Relaxed point defects in VTcSi4 (P21/m)

Each is one defect in a periodic cell, named by the atoms that it adds and removes. Nearby atoms may have rearranged, and its site needn't be the most stable one. Unless it was free, the lattice is the bulk crystal's, which may come from another functional.

One interstitial H atom (HSi16Tc4V4), relaxed in r2SCAN with the lattice free:
25
Lattice="0 6.5518 0 0.0157 16.3796 -8.1786 -5.9942 32.7591 -8.1777" pbc="T T T"
Si -5.553 48.332 -15.325
Si -5.553 51.579 -15.325
V -4.503 40.127 -13.723
V -4.484 43.403 -13.725
Si -5.195 38.481 -12.028
Si -5.195 41.774 -12.028
Si -3.388 33.576 -11.401
Si -3.331 36.852 -11.369
H -1.755 27.024 -10.26
Tc -4.467 31.931 -9.63
Tc -4.467 35.22 -9.63
Si -2.157 25.361 -8.589
Si -2.157 28.687 -8.589
Si -3.827 27.024 -7.88
Si -3.837 30.3 -7.858
Tc -1.512 20.472 -6.864
Tc -1.515 23.748 -6.848
Si -2.647 18.83 -5.113
Si -2.647 22.114 -5.113
Si -0.799 13.92 -4.461
Si -0.787 17.196 -4.48
V -1.492 12.273 -2.744
V -1.492 15.568 -2.744
Si -0.415 7.368 -1.134
Si -0.345 4.092 -1.021
